Relaxed surfaces of TiO2 (I41/amd)

Miller indices refer to the conventional cell with roughly a = 3.8 Å, c = 9.6 Å. A slab's termination, or an adsorbate's site, needn't be the most stable one. Unless it was free, the lattice is the bulk crystal's, which may come from another functional.

A (101) slab with CO added as an adsorbate (CO37Ti18), relaxed in r2SCAN+U with the first 18 atoms held:
56
Lattice="-5.6758 5.1644 0 -5.6758 -5.1644 0 0 0 24.0785" pbc="T T F"
O -7.579 -2.924 6.132
O -3.794 -2.925 6.132
O -5.686 2.24 6.132
O -9.468 -0.819 6.818
O -5.684 -0.819 6.815
O -1.9 -0.819 6.816
Ti -7.574 -1.333 7.025
Ti -3.791 -1.333 7.024
Ti -5.683 3.832 7.025
O -5.685 -4.522 7.507
O -7.576 0.642 7.508
O -3.793 0.643 7.507
Ti -9.472 1.043 7.529
Ti -5.688 1.043 7.527
Ti -1.905 1.044 7.527
O -7.574 -2.312 8.516
O -3.793 -2.309 8.516
O -5.685 2.854 8.517
O -9.467 0.612 9.574
O -5.684 0.605 9.591
O -1.903 0.611 9.575
Ti -7.575 -2.804 10.482
Ti -3.794 -2.803 10.482
O -5.684 -2.401 10.549
Ti -5.684 2.345 10.482
O -7.576 2.766 10.536
O -3.793 2.766 10.535
O -7.576 -0.903 11.046
O -3.793 -0.903 11.047
O -5.684 4.267 11.028
Ti -9.472 -0.494 11.084
Ti -5.684 -0.496 11.128
Ti -1.897 -0.494 11.084
O -9.462 1.255 11.992
O -5.685 1.259 12.005
O -1.906 1.255 11.992
O -9.48 -0.979 13.053
O -5.686 -0.985 13.102
O -1.889 -0.98 13.053
Ti -9.465 0.843 14.024
Ti -1.905 0.844 14.025
O -5.685 -3.914 14.051
Ti -5.685 0.817 14.054
O -7.573 1.237 14.065
O -3.796 1.237 14.062
Ti -7.564 3.216 14.546
Ti -3.807 3.216 14.546
Ti -5.685 -1.967 14.633
O -7.596 -2.465 14.753
O -3.775 -2.464 14.751
O -5.685 2.696 14.773
O -9.481 -0.347 15.435
O -1.889 -0.348 15.436
O -5.685 -0.338 15.478
C -5.683 -2.986 16.928
O -5.682 -3.436 17.956
